Relaxed structures from a DFT study of the reaction O-H* + SiMe3(NMe2) → O-SiMe2(NMe2)* + CH4 (first ligand exchange) on amorphous SiO2 with 4.1 OH per nm²

They can include metastable forms and reference structures, such as a clean host or a free molecule. Learned potentials proposed many of the starting structures, and made any amorphous part.

A slab (C4H23NO60Si30), relaxed in r2SCAN+rVV10 with the first 34 atoms held:
118
Lattice="12.0481 0 0 -0.1842 12.0409 0 0 0 30" pbc="T T F"
H 6.495 8.504 6
H 1.397 2.37 6.221
H 5.891 4.253 6.189
H 11.44 11.547 6.236
O 0.269 11.59 6.618
O 0.771 2.226 6.933
O 8.161 3.645 7.092
H 10.634 4.226 7.212
Si 6.606 3.958 7.436
Si 6.571 8.685 7.449
Si 0.771 0.764 7.654
O 7.192 10.182 7.744
H 2.94 4.14 7.884
Si 9.444 3.98 8.027
O 5.941 2.668 8.148
O 7.549 7.546 8.092
O 5.076 8.57 8.086
O 2.237 0.405 8.21
O 6.488 5.182 8.481
O 9.145 0.083 8.704
O 11.695 0.874 8.784
O 9.067 5.368 8.81
O 3.884 10.753 8.875
O 9.703 2.679 8.951
Si 7.654 6.183 8.968
Si 7.948 10.878 9
Si 3.326 0.06 9.346
Si 10.2 1.178 9.301
Si 4.285 9.267 9.312
O 8.806 9.659 9.647
O 2.968 8.441 9.835
O 6.863 11.426 10.101
O 5.329 9.28 10.562
O 2.308 11.819 10.685
Si 3.012 4.297 9.332
O 3 5.891 9.475
O 4.471 1.165 9.662
Si 5.367 2.516 9.671
O 4.384 3.749 9.988
O 1.804 3.589 10.152
O 7.319 6.421 10.535
Si 2.844 7.025 10.584
O 6.531 2.626 10.813
O 10.36 1.099 10.902
Si 9.201 9.467 11.209
O 1.409 6.796 11.308
O 10.696 9.984 11.463
O 11.734 3.283 11.566
O 4.133 7.035 11.585
Si 1.303 3.318 11.671
O 9.002 7.957 11.714
Si 7.116 11.492 11.703
O 9.051 3.18 11.786
Si 10.461 2.361 11.921
Si 4.963 8.405 11.913
O 7.98 0.862 12.021
Si 7.617 2.433 12.01
Si 7.656 7.08 11.965
Si 2.014 0.291 12.138
O 8.189 10.361 12.101
O 1.958 1.923 12.218
O 0.335 11.797 12.359
O 6.41 7.998 12.493
O 1.709 4.577 12.642
O 5.88 11.333 12.734
Si 1.189 6.12 12.777
Si 11.448 10.561 12.768
O 3.976 9.271 12.85
O 7.941 6.042 13.164
O 0.287 9.317 13.292
O 2.771 11.641 13.268
O 10.739 1.807 13.407
O 11.732 6.14 13.392
O 7.143 2.741 13.526
O 1.984 7.178 13.738
O 10.368 11.174 13.838
Si 3.382 10.297 13.954
Si 1.194 8.478 14.345
Si 10.315 0.646 14.441
H 8 10.346 14.429
Si 5.969 11.278 14.386
H 2.48 3.225 14.722
Si 8.273 6.446 14.717
O 9.714 7.213 14.716
O 8.767 0.905 14.794
Si 7.416 1.838 14.877
Si 11.212 6.645 14.871
O 2.29 9.526 14.882
O 7.139 10.242 14.852
O 4.581 10.691 14.941
O 6.253 0.722 14.976
H 7.021 8.282 15.154
H 3.465 5.343 15.366
O 7.131 7.349 15.389
O 0.142 7.848 15.407
H 0.992 2.662 15.492
O 8.45 5.086 15.598
O 11.286 0.828 15.726
C 1.947 3.157 15.675
H 9.358 4.973 15.929
O 11.199 5.442 15.946
H 7.644 3.686 16.053
O 7.376 2.754 16.181
N 1.753 4.485 16.241
H 2.541 2.516 16.342
H 11.299 0.14 16.394
C 3.001 5.222 16.352
H 2.832 6.217 16.762
H 3.722 4.702 16.997
H 11.265 2.68 17.122
Si 0.309 4.9 17.056
C 11.524 3.45 17.849
H 0.988 7.182 17.808
H 10.603 3.766 18.347
C 0.605 6.273 18.271
H 0.122 2.995 18.603
H 11.713 6.528 18.766
H 1.312 5.958 19.042
